Relaxed structures from a DFT study of an O vacancy near the interface of amorphous Al2O3 on amorphous InGa3Zn2O8

They can include metastable forms and reference structures, such as a clean host or a free molecule. Learned potentials proposed many of the starting structures, and made any amorphous part.

A reaction's end (Al52Ga30H2In10O157Zn20, charge +2), relaxed in r2SCAN:
271
Lattice="11 0 0 0 11 0 0 0 25.3497" pbc="T T T"
Ga 8.355 3.923 0.241
O 7.871 9.402 0.214
O 0.285 9.929 0.287
In 2.516 3.924 0.429
Zn 7.554 0.348 0.722
Zn 3.61 0.701 0.703
O 5.591 7.201 0.66
Ga 9.588 9.12 0.92
Ga 5.543 5.251 0.959
Ga 3.45 7.361 1
O 8.942 5.491 1.142
O 5.811 3.224 1.212
O 3.685 5.485 1.16
O 1.527 7.749 1.194
In 10.983 6.218 1.253
O 8.974 2.851 1.629
O 3.002 2.322 1.674
Zn 10.919 2.897 1.706
O 3.301 10.108 1.716
O 0.365 1.018 1.773
Zn 1.448 9.725 1.901
O 8.976 10.582 2.132
O 6.26 0.387 2.189
O 0.78 4.492 2.325
O 9.855 7.822 2.31
Ga 6.028 2.13 2.632
O 6.006 5.542 2.794
Zn 8.294 6.435 2.752
O 3.941 7.835 2.777
O 7.243 8.03 3.07
Ga 10.277 0.413 3.151
Zn 8.673 3.721 3.28
Ga 5.621 7.31 3.351
Ga 3.864 9.893 3.436
Ga 2.814 2.054 3.452
In 7.278 10.039 3.457
O 0.368 9.865 3.585
O 4.633 2.592 3.867
Zn 4.749 4.621 3.886
O 0.931 6.753 3.859
Ga 10.696 8.112 3.936
O 7.254 2.505 3.963
O 2.885 0.383 4.108
Ga 1.25 4.852 4.07
O 9.992 1.89 4.274
O 8.708 5.286 4.311
Zn 2.772 7.177 4.303
O 5.419 9.808 4.404
O 1.741 2.983 4.578
O 3.093 5.254 4.692
O 8.622 10.732 4.927
O 2.945 8.948 5.019
Zn 1.609 10.396 5.081
Ga 8.297 1.575 5.211
O 5.168 7.26 5.173
Ga 5.471 2.511 5.564
O 5.873 4.321 5.623
O 9.996 8.047 5.598
Zn 10.694 2.947 5.825
O 0.495 4.742 5.811
Ga 4.607 8.888 5.96
O 6.645 1.229 6.159
In 7.783 5.04 6.206
Zn 4.774 5.896 6.404
O 8.752 2.919 6.502
In 2.422 3.91 6.512
Zn 10.703 6.378 6.529
O 0.576 10.368 6.649
O 4.024 2.483 6.74
In 9.064 9.602 6.657
O 4.494 10.476 6.99
O 7.032 9.205 7.186
O 0.921 2.521 7.423
O 1.325 7.095 7.36
Ga 6.268 10.857 7.367
O 9.15 5.842 7.495
Zn 1.513 0.67 7.677
O 6.279 6.062 7.663
Ga 0.875 8.799 7.664
O 3.622 5.125 7.772
O 4.175 8.067 7.779
O 8.797 0.267 8.081
O 10.132 8.854 8.345
Ga 4.401 1.946 8.449
In 7.973 2.222 8.447
Zn 2.806 6.754 8.626
O 6.065 1.172 8.721
In 6.134 7.879 8.744
Ga 3.818 9.808 8.663
O 3.083 0.768 8.866
Ga 5.382 4.857 8.912
O 2 9.493 8.906
O 7.051 3.998 8.996
Ga 0.28 2.74 9.173
Zn 8.737 5.061 9.168
O 9.578 3.25 9.549
O 0.199 0.904 9.666
O 4.437 3.313 9.683
O 5.408 9.72 9.666
Ga 9.534 0.021 9.79
Ga 9.49 7.97 9.758
O 1.513 3.923 9.862
O 4.902 6.316 10.013
O 7.736 7.563 9.992
Zn 1.837 0.052 10.301
O 9.939 6.288 10.413
O 2.017 6.888 10.542
Zn 6.253 0.264 10.574
O 8.155 1.054 10.574
Ga 2.996 3.29 10.807
O 9.816 9.509 10.893
In 0.652 5.375 11.166
O 2.906 9.831 11.303
O 2.411 1.689 11.526
Zn 8.172 6.441 11.538
Ga 4.327 6.269 11.722
Ga 2.09 8.299 11.737
In 9.013 2.649 11.752
O 7.911 4.554 11.972
O 3.365 4.654 12.037
O 5.316 1.047 12.104
O 10.784 3.636 12.124
Zn 3.7 0.129 12.494
O 6.007 6.518 12.684
Ga 9.806 9.168 12.722
O 10.326 1.036 12.78
O 3.441 7.491 12.828
Ga 1.107 1.38 12.85
O 8.417 7.899 12.881
O 0.545 8.306 12.887
Al 6.782 4.993 13.21
O 0.677 5.623 13.283
Ga 6.191 1.939 13.432
O 8.014 1.933 13.538
O 5.665 3.716 13.582
Ga 6.724 8.177 13.621
O 2.058 10.964 13.597
Al 0.199 4.026 13.842
Zn 3.741 4.022 13.781
O 6.426 9.95 13.826
O 1.465 2.773 13.971
Al 0.591 7.073 14.188
O 9.694 10.024 14.338
Ga 9.365 0.925 14.496
H 9.653 3.96 14.543
H 8.613 4.877 14.456
O 7.886 5.561 14.56
Al 3.509 7.47 14.593
O 4.055 5.786 15.036
O 5.53 1.451 15.154
O 1.95 6.871 15.247
O 5.952 7.525 15.221
O 3.417 9.149 15.176
O 10.27 7.293 15.273
Al 2.11 10.428 15.259
Al 6.418 10.864 15.32
O 3.248 3.478 15.591
O 10.532 1.957 15.742
Al 1.515 2.51 15.801
O 0.765 4.289 15.767
Al 10.014 9.041 15.804
O 8.046 0.335 15.895
Al 2.396 5.194 15.863
Al 8.726 6.592 15.88
O 2.342 0.97 16.07
O 0.682 9.67 16.064
Al 4.795 2.777 16.219
Al 5.357 6.093 16.237
O 8.382 8.353 16.154
Al 9.86 3.505 16.448
O 5.738 4.306 16.596
O 5.751 9.79 16.55
O 9.064 5.117 16.805
Al 6.77 8.342 16.804
Al 4.149 9.178 16.825
O 8.109 2.846 16.917
O 6.944 6.426 17.17
O 4.292 7.41 17.181
Al 7.388 4.423 17.332
Al 8.025 1.169 17.475
O 2.626 5.278 17.601
O 2.937 10.125 17.554
O 4.389 1.973 17.691
O 1.601 2.597 17.758
Al 1.177 9.591 17.824
Al 2.775 0.997 17.924
O 10.362 3.436 18.222
O 1.537 7.909 18.212
Al 2.939 6.893 18.258
O 10.374 9.101 18.272
O 6.621 0.581 18.36
O 9.483 0.798 18.43
Al 1.32 4.306 18.452
O 7.002 8.548 18.535
O 1.04 0.234 18.578
Al 0.023 1.793 18.573
O 0.226 5.686 18.594
Al 9.575 5.016 19.024
Al 7.396 6.838 18.995
Al 10.881 7.412 18.994
O 7.646 4.76 19.061
O 9.134 6.828 19.067
Al 5.237 1.52 19.227
Al 9.582 10.271 19.388
Al 6.473 10.019 19.52
O 4.772 9.312 19.577
O 3.487 0.883 19.656
O 3.556 6.744 19.855
O 6.082 2.87 20.144
O 2.004 4.247 20.139
O 6.054 6.406 20.063
O 0.592 1.919 20.26
O 8.098 10.186 20.266
Al 1.12 0.165 20.496
Al 6.238 4.659 20.543
O 5.775 0.421 20.648
Al 5.006 7.815 20.627
O 2.181 9.719 20.572
O 9.911 4.685 20.726
O 0.326 7.444 20.705
Al 3.874 10.418 20.695
O 10.562 10.374 20.809
Al 3.057 5.476 20.945
Al 1.415 3.012 21.31
O 4.494 4.561 21.409
O 6.402 8.673 21.42
Al 6.686 1.764 21.509
Al 0.176 5.806 21.622
Al 1.83 8.161 21.573
O 3.715 8.272 21.87
Al 7.744 9.621 21.913
O 8.357 2.358 21.968
O 7.287 4.889 22.026
O 1.932 6.268 22.028
Al 8.951 4.197 22.165
O 1.138 0.434 22.283
O 2.807 2.442 22.277
O 0.551 4.003 22.44
O 4.012 10.928 22.498
Al 10.74 10.22 22.62
Al 4.251 3.367 22.69
O 9.214 9.076 22.733
O 7.209 0.147 22.843
O 9.88 6.027 22.814
O 5.731 2.43 22.862
O 0.925 8.862 23.049
Al 2.6 0.826 23.08
O 5.101 6.437 23.302
Al 6.66 5.789 23.435
Al 8.574 1.435 23.493
Al 4.299 7.942 23.483
Al 5.478 10.847 23.535
Al 9.342 7.488 23.565
O 10.058 0.517 23.887
O 9.327 3.726 23.947
O 7.658 7.143 24.017
Al 0.088 3.993 24.106
O 5.512 9.161 24.079
O 4.129 3.509 24.439
O 2.977 8.046 24.635
O 2.168 0.572 24.727
Al 5.775 2.612 24.792
O 6.696 4.609 24.816
Al 1.145 8.418 24.797
O 5.184 0.88 24.926
O 7.591 1.943 24.887
O 0.969 5.203 25.011
O 10.356 7.732 24.997
O 0.58 2.628 25.107
Al 6.669 8.223 25.059
Al 0.463 0.784 25.258

A reaction's end (Al52Ga30H2In10O157Zn20, charge +2), relaxed in r2SCAN:
271
Lattice="11 0 0 0 11 0 0 0 25.3497" pbc="T T T"
Ga 8.36 3.921 0.24
O 7.877 9.4 0.217
O 0.289 9.931 0.284
In 2.519 3.929 0.44
Zn 7.57 0.347 0.722
Zn 3.614 0.703 0.709
O 5.594 7.205 0.66
Ga 9.595 9.118 0.926
Ga 5.548 5.252 0.957
Ga 3.458 7.368 0.996
O 8.956 5.487 1.137
O 5.824 3.224 1.214
O 3.692 5.491 1.162
O 1.535 7.752 1.192
In 10.995 6.219 1.258
O 8.979 2.845 1.624
O 3.01 2.324 1.675
Zn 10.924 2.895 1.709
O 3.312 10.101 1.708
O 0.369 1.017 1.779
Zn 1.457 9.732 1.896
O 8.989 10.582 2.13
O 6.275 0.384 2.186
O 0.796 4.487 2.321
O 9.868 7.819 2.317
Ga 6.048 2.126 2.629
Zn 8.306 6.43 2.746
O 6.024 5.541 2.787
O 3.955 7.837 2.773
O 7.261 8.029 3.061
Ga 10.285 0.409 3.163
Zn 8.691 3.712 3.279
Ga 5.638 7.31 3.341
Ga 3.88 9.883 3.426
Ga 2.834 2.05 3.453
In 7.298 10.038 3.456
O 0.384 9.863 3.584
O 4.653 2.586 3.861
Zn 4.776 4.615 3.885
O 0.956 6.748 3.852
Ga 10.72 8.105 3.937
O 7.274 2.496 3.962
O 2.906 0.376 4.099
Ga 1.273 4.846 4.065
O 10.005 1.901 4.276
O 8.731 5.282 4.302
Zn 2.797 7.17 4.3
O 5.437 9.797 4.391
O 1.758 2.978 4.577
O 3.115 5.247 4.68
O 8.662 10.732 4.913
O 2.967 8.941 5.02
Zn 1.632 10.391 5.075
Ga 8.317 1.573 5.22
O 5.193 7.251 5.164
Ga 5.497 2.497 5.554
O 5.902 4.308 5.615
O 10.041 8.039 5.608
Zn 10.712 2.949 5.826
O 0.52 4.74 5.807
Ga 4.637 8.886 5.95
O 6.667 1.208 6.144
In 7.812 5.037 6.194
Zn 4.803 5.886 6.396
O 8.765 2.918 6.519
In 2.448 3.907 6.506
Zn 10.744 6.371 6.541
In 9.103 9.604 6.648
O 0.601 10.358 6.643
O 4.045 2.472 6.721
O 4.538 10.475 6.98
O 7.072 9.191 7.168
O 0.943 2.513 7.413
O 1.352 7.074 7.415
Ga 6.314 10.845 7.375
O 9.184 5.827 7.488
Zn 1.539 0.662 7.668
O 6.318 6.029 7.65
Ga 0.913 8.79 7.661
O 3.649 5.116 7.754
O 4.216 8.064 7.753
O 8.805 0.267 8.07
O 10.17 8.875 8.346
Ga 4.426 1.935 8.428
In 7.995 2.231 8.475
Zn 2.879 6.757 8.648
Ga 3.857 9.805 8.647
O 6.094 1.176 8.712
In 6.166 7.86 8.721
O 3.111 0.758 8.848
Ga 5.414 4.849 8.916
O 2.043 9.487 8.893
O 7.091 4.007 9.086
Ga 0.313 2.733 9.162
Zn 8.777 5.073 9.169
O 0.22 0.892 9.647
O 9.621 3.254 9.58
O 5.457 9.711 9.634
O 4.462 3.305 9.658
Ga 9.536 7.96 9.742
Ga 9.555 0.006 9.777
O 1.53 3.936 9.841
O 7.785 7.519 9.941
O 4.881 6.322 9.965
Zn 1.864 0.032 10.285
O 10.009 6.292 10.401
Zn 6.272 0.251 10.566
O 8.182 1.055 10.558
O 2.157 6.91 10.615
Ga 3.02 3.292 10.778
O 9.825 9.492 10.888
In 0.737 5.415 11.151
O 2.941 9.837 11.302
O 2.408 1.692 11.471
Zn 8.186 6.438 11.507
In 9.085 2.649 11.732
Ga 4.278 6.303 11.688
Ga 2.164 8.32 11.846
O 3.35 4.657 12.004
O 5.302 1.019 12.071
O 8.073 4.574 12.065
O 10.867 3.661 12.193
Zn 3.686 0.127 12.518
O 6.043 6.505 12.527
O 10.329 1.052 12.723
Ga 9.832 9.118 12.708
Ga 1.105 1.419 12.798
O 3.54 7.542 12.897
O 8.45 7.842 12.883
O 0.59 8.339 12.944
Al 6.796 4.982 13.159
O 0.839 5.711 13.244
Ga 6.183 1.928 13.377
O 5.652 3.694 13.432
O 8.005 1.95 13.493
Ga 6.716 8.141 13.544
O 2 10.991 13.565
Zn 3.737 3.964 13.743
H 9.483 4.599 13.71
O 6.489 9.933 13.732
Al 0.484 4.098 13.814
O 1.644 2.763 13.921
Al 0.697 7.104 14.261
O 9.657 10.022 14.291
Ga 9.32 0.922 14.412
H 9.636 4.598 14.454
O 7.337 5.685 14.694
Al 3.74 7.556 14.705
O 4.139 5.72 14.95
O 5.537 1.399 15.095
O 5.695 7.628 15.088
O 3.385 9.299 15.141
O 10.238 7.242 15.229
Al 2.001 10.457 15.227
Al 6.446 10.813 15.239
O 2.095 6.949 15.283
O 10.367 2.219 15.473
O 3.32 3.446 15.623
O 0.944 4.394 15.593
Al 5.764 5.839 15.701
Al 8.628 6.501 15.725
Al 9.896 8.993 15.75
Al 1.615 2.63 15.786
Al 2.564 5.265 15.843
O 8.056 0.294 15.875
O 8.237 8.264 16.045
O 2.183 0.992 16.092
O 0.584 9.655 16.054
Al 4.824 2.676 16.21
O 5.779 4.17 16.485
O 5.749 9.827 16.505
Al 9.577 3.307 16.605
O 8.945 4.967 16.599
Al 6.585 8.26 16.787
Al 4.103 9.339 16.786
O 7.926 2.712 17.017
O 6.847 6.378 17.116
O 4.257 7.64 17.145
Al 7.309 4.362 17.349
Al 7.945 1.028 17.505
O 2.715 5.346 17.595
O 2.857 10.172 17.582
O 4.346 1.899 17.685
O 1.51 2.689 17.756
Al 1.111 9.579 17.817
Al 2.701 0.989 17.942
Al 3.015 7.002 18.207
O 1.505 7.889 18.203
O 10.123 3.332 18.28
O 10.344 9.06 18.302
O 6.552 0.494 18.397
O 9.455 0.741 18.409
Al 1.493 4.381 18.469
O 6.97 8.508 18.505
O 0.982 0.259 18.595
O 0.217 5.576 18.573
Al 10.965 1.809 18.651
Al 7.373 6.796 18.932
O 7.622 4.748 19.046
O 9.129 6.747 18.976
Al 10.879 7.348 18.958
Al 9.567 4.947 19.075
Al 5.192 1.478 19.248
Al 9.575 10.235 19.403
Al 6.451 9.96 19.547
O 4.742 9.319 19.588
O 3.428 0.884 19.692
O 3.562 6.767 19.838
O 6.052 2.86 20.135
O 6.062 6.4 20.066
O 2.074 4.251 20.157
O 0.592 1.942 20.298
O 8.086 10.165 20.267
Al 1.117 0.172 20.511
Al 6.219 4.656 20.549
Al 4.997 7.811 20.608
O 2.15 9.707 20.572
O 5.745 0.415 20.681
O 0.304 7.4 20.68
Al 3.847 10.398 20.72
O 9.902 4.667 20.769
O 10.548 10.397 20.824
Al 3.086 5.517 20.955
Al 1.449 3.03 21.325
O 4.502 4.575 21.429
O 6.39 8.688 21.392
Al 6.664 1.761 21.506
Al 1.81 8.154 21.559
Al 0.176 5.802 21.65
O 3.709 8.281 21.862
Al 7.737 9.615 21.919
O 8.341 2.349 21.968
O 7.276 4.882 22.03
O 1.938 6.288 22.028
Al 8.923 4.174 22.182
O 1.142 0.427 22.297
O 2.82 2.439 22.295
O 0.595 4.03 22.45
O 3.995 10.914 22.519
Al 10.735 10.221 22.63
Al 4.255 3.376 22.706
O 9.208 9.074 22.737
O 9.889 6.03 22.841
O 7.208 0.138 22.852
O 5.73 2.432 22.868
O 0.91 8.848 23.043
Al 2.599 0.827 23.097
O 5.096 6.446 23.3
Al 6.654 5.794 23.435
Al 8.561 1.416 23.49
Al 4.296 7.953 23.475
Al 5.473 10.849 23.537
Al 9.342 7.492 23.577
O 10.052 0.515 23.89
O 9.334 3.721 23.943
O 7.654 7.148 24.013
Al 0.094 4.003 24.107
O 5.518 9.161 24.073
O 4.137 3.518 24.453
O 2.979 8.055 24.632
O 2.166 0.578 24.741
Al 5.778 2.61 24.798
O 6.703 4.615 24.815
Al 1.146 8.418 24.795
O 5.184 0.882 24.928
O 7.592 1.942 24.886
O 0.977 5.209 25.015
O 10.356 7.736 25.007
O 0.577 2.632 25.108
Al 6.67 8.228 25.06
Al 0.461 0.788 25.264

A reaction's end (Al52Ga30H2In10O157Zn20, charge +2), relaxed in r2SCAN:
271
Lattice="11 0 0 0 11 0 0 0 25.3497" pbc="T T T"
Ga 8.357 3.905 0.236
O 7.864 9.384 0.228
O 0.278 9.909 0.284
In 2.518 3.912 0.428
Zn 7.539 0.327 0.725
Zn 3.598 0.694 0.688
O 5.608 7.193 0.727
Ga 9.583 9.1 0.928
Ga 5.543 5.233 0.961
Ga 3.439 7.343 1.001
O 5.799 3.198 1.214
O 3.686 5.471 1.169
O 8.94 5.465 1.164
O 1.516 7.729 1.199
In 10.975 6.197 1.251
O 8.975 2.826 1.622
O 2.99 2.309 1.68
Zn 10.923 2.884 1.687
O 3.297 10.114 1.726
O 0.364 1.003 1.754
Zn 1.45 9.704 1.889
O 6.264 0.366 2.206
O 8.973 10.56 2.151
O 0.77 4.476 2.339
O 9.859 7.805 2.328
Ga 6.032 2.112 2.635
O 6.011 5.513 2.802
Zn 8.296 6.426 2.759
O 3.93 7.833 2.779
Ga 10.288 0.403 3.135
O 7.251 8.013 3.115
Zn 8.676 3.715 3.262
Ga 5.618 7.29 3.318
Ga 3.868 9.887 3.441
Ga 2.815 2.038 3.458
In 7.287 10.025 3.485
O 0.37 9.851 3.579
O 4.638 2.573 3.878
Zn 4.757 4.602 3.899
O 0.94 6.736 3.892
O 7.266 2.491 3.963
Ga 10.705 8.096 3.952
O 2.891 0.373 4.13
Ga 1.253 4.834 4.082
O 10.007 1.863 4.277
O 8.729 5.269 4.311
Zn 2.79 7.156 4.312
O 5.417 9.81 4.425
O 1.743 2.96 4.598
O 3.098 5.228 4.698
O 2.942 8.932 5.034
O 8.62 10.716 4.973
Zn 1.597 10.369 5.065
Ga 8.313 1.567 5.21
O 5.154 7.245 5.154
Ga 5.474 2.493 5.573
O 5.893 4.298 5.638
O 10.071 8.068 5.648
Zn 10.734 2.909 5.825
O 0.517 4.72 5.839
Ga 4.605 8.873 5.962
O 6.664 1.231 6.18
In 7.816 5.019 6.199
Zn 4.811 5.89 6.407
O 8.782 2.9 6.51
In 2.443 3.908 6.529
Zn 10.755 6.37 6.557
In 9.117 9.62 6.709
O 0.628 10.377 6.679
O 4.029 2.449 6.759
O 4.513 10.462 7.011
O 7.087 9.208 7.223
O 0.949 2.472 7.445
O 1.361 7.073 7.438
Ga 6.289 10.844 7.364
O 9.185 5.826 7.487
Zn 1.684 0.671 7.596
O 6.326 6.04 7.658
Ga 0.917 8.791 7.677
O 3.664 5.108 7.771
O 4.228 8.051 7.776
O 8.844 0.271 8.174
O 10.19 8.87 8.398
Ga 4.447 1.935 8.472
In 8.001 2.222 8.452
O 6.107 1.148 8.74
Zn 2.882 6.744 8.668
Ga 3.868 9.775 8.69
In 6.193 7.852 8.75
O 3.129 0.759 8.899
Ga 5.422 4.852 8.918
O 2.052 9.486 8.907
O 7.094 3.997 9.049
Ga 0.314 2.707 9.194
Zn 8.79 5.073 9.166
O 9.608 3.243 9.566
O 4.484 3.309 9.694
O 5.455 9.674 9.686
O 1.533 3.945 9.823
Ga 9.565 7.964 9.805
Ga 9.538 0.02 9.898
O 0.182 0.934 9.869
O 4.893 6.314 9.984
O 7.814 7.5 9.979
Zn 1.831 0.004 10.285
O 10.042 6.278 10.437
Zn 6.281 0.212 10.579
O 8.155 1.056 10.688
O 2.172 6.899 10.657
Ga 3.013 3.31 10.774
O 9.817 9.485 10.987
In 0.769 5.386 11.215
O 2.935 9.825 11.308
O 2.412 1.728 11.506
Zn 8.257 6.413 11.543
In 9.081 2.69 11.73
Ga 4.271 6.316 11.7
Ga 2.182 8.311 11.892
O 8.033 4.541 12.043
O 3.295 4.682 12.013
O 5.264 0.99 12.054
O 10.925 3.557 12.135
Zn 3.591 0.182 12.491
O 6.049 6.519 12.542
Ga 1.024 1.538 12.762
Ga 9.849 9.073 12.819
O 10.229 1.11 12.899
O 3.532 7.505 12.951
O 8.48 7.785 12.959
O 0.615 8.305 12.979
Al 6.787 4.998 13.155
O 0.619 5.651 13.321
Ga 6.029 1.937 13.36
O 5.612 3.718 13.414
O 1.894 0.043 13.507
O 7.912 2.06 13.637
Ga 6.729 8.141 13.561
O 6.57 9.944 13.733
Zn 3.684 4.032 13.758
Al 0.221 4.048 13.891
O 1.504 2.805 13.991
H 7.981 2.751 14.319
Al 0.683 7.076 14.292
O 9.743 9.926 14.44
Ga 9.57 0.785 14.65
H 9.678 3.905 14.555
O 7.374 5.615 14.715
Al 3.737 7.5 14.786
O 4.151 5.676 15.005
O 5.532 1.393 15.091
O 5.718 7.597 15.086
O 3.384 9.289 15.091
Al 2.023 10.46 15.141
Al 6.491 10.823 15.241
O 2.083 6.84 15.278
O 10.302 7.247 15.332
O 3.274 3.433 15.607
Al 5.784 5.794 15.725
Al 8.692 6.499 15.667
O 10.618 1.915 15.814
Al 1.559 2.5 15.816
O 0.801 4.285 15.804
O 8.099 0.336 15.864
Al 2.516 5.177 15.897
O 2.35 0.937 16.047
O 8.246 8.223 16.034
Al 9.975 8.943 15.999
O 0.7 9.646 16.044
Al 4.801 2.683 16.199
Al 9.924 3.54 16.415
O 5.855 4.101 16.463
O 5.766 9.815 16.476
O 9.032 5.116 16.724
Al 6.607 8.233 16.742
Al 4.108 9.345 16.733
O 8.194 2.809 16.851
O 4.137 7.626 17.041
O 6.772 6.37 17.142
Al 7.423 4.356 17.295
Al 8.046 1.166 17.454
O 2.64 5.309 17.629
O 4.388 1.923 17.683
O 2.955 10.172 17.65
O 1.619 2.583 17.766
Al 1.209 9.608 17.779
Al 2.766 1 17.939
O 10.258 9.093 18.077
O 10.37 3.444 18.204
Al 2.958 6.981 18.186
O 1.477 7.934 18.226
O 6.625 0.596 18.316
O 9.465 0.792 18.442
Al 1.325 4.324 18.428
O 6.944 8.527 18.455
O 0.995 0.216 18.573
Al 0.012 1.795 18.564
O 0.2 5.68 18.582
Al 7.347 6.812 18.91
O 7.65 4.731 19.012
Al 9.554 5.015 19.021
O 9.093 6.824 19.034
Al 10.848 7.394 18.955
Al 5.228 1.533 19.232
Al 9.553 10.233 19.34
Al 6.471 10.043 19.406
O 4.813 9.329 19.635
O 3.48 0.91 19.684
O 3.558 6.778 19.803
O 6.058 6.397 20.05
O 6.067 2.89 20.135
O 1.996 4.238 20.115
O 8.066 10.081 20.222
O 0.577 1.905 20.255
Al 1.098 0.146 20.481
Al 6.218 4.671 20.544
O 5.812 0.438 20.619
Al 5.015 7.809 20.635
O 2.186 9.718 20.573
O 9.884 4.68 20.719
O 0.282 7.461 20.673
Al 3.87 10.429 20.691
O 10.547 10.321 20.759
Al 3.046 5.495 20.877
Al 1.405 3.015 21.29
O 4.471 4.583 21.404
Al 6.671 1.784 21.502
Al 1.818 8.147 21.546
Al 0.146 5.815 21.591
O 6.377 8.56 21.562
O 3.697 8.22 21.877
Al 7.71 9.568 21.893
O 8.345 2.343 21.979
O 7.27 4.88 22.029
O 1.904 6.262 21.966
Al 8.941 4.194 22.172
O 1.114 0.402 22.268
O 2.788 2.434 22.271
O 0.533 3.997 22.423
O 4.013 10.919 22.488
Al 10.72 10.182 22.594
Al 4.228 3.378 22.684
O 9.197 9.059 22.72
O 7.195 0.107 22.838
O 9.867 6.031 22.797
O 5.715 2.441 22.853
O 0.909 8.832 23.037
Al 2.583 0.809 23.057
Al 6.652 5.775 23.447
O 5.076 6.394 23.405
Al 8.541 1.366 23.478
Al 4.291 7.917 23.487
Al 5.468 10.812 23.541
Al 9.325 7.479 23.564
O 10.044 0.483 23.872
O 9.324 3.755 23.953
O 7.652 7.12 24.047
Al 0.088 3.983 24.093
O 5.476 9.143 24.129
O 4.116 3.493 24.439
O 2.963 8.026 24.64
O 2.16 0.554 24.708
Al 5.769 2.6 24.783
O 6.695 4.584 24.825
Al 1.132 8.396 24.788
O 5.181 0.867 24.92
O 7.588 1.916 24.878
O 0.969 5.184 25.014
O 10.342 7.714 25
O 0.57 2.609 25.091
Al 6.656 8.204 25.077
Al 0.452 0.763 25.236
